Relaxed crystal structures

CuGeON (Pmc21), relaxed in r2SCAN:
{"group": "Pmc2_1", "cell": {"a": 3.066, "b": 6.745, "c": 5.1}, "sites": [["Cu", "2a", 0, 0.0112, 0], ["Ge", "2b", 0.5, 0.3512, 0.3187], ["O", "2b", 0.5, 0.4207, 0.6531], ["N", "2a", 0, 0.2054, 0.2626]]}

Li2BeGeS4 (I-42m), relaxed in r2SCAN:
{"group": "I-42m", "cell": {"a": 5.039, "c": 11.42}, "sites": [["Li", "4d", 0, 0.5, 0.25], ["Be", "2a", 0, 0, 0], ["Ge", "2b", 0, 0, 0.5], ["S", "8i", 0.2422, 0.2422, 0.1117]]}
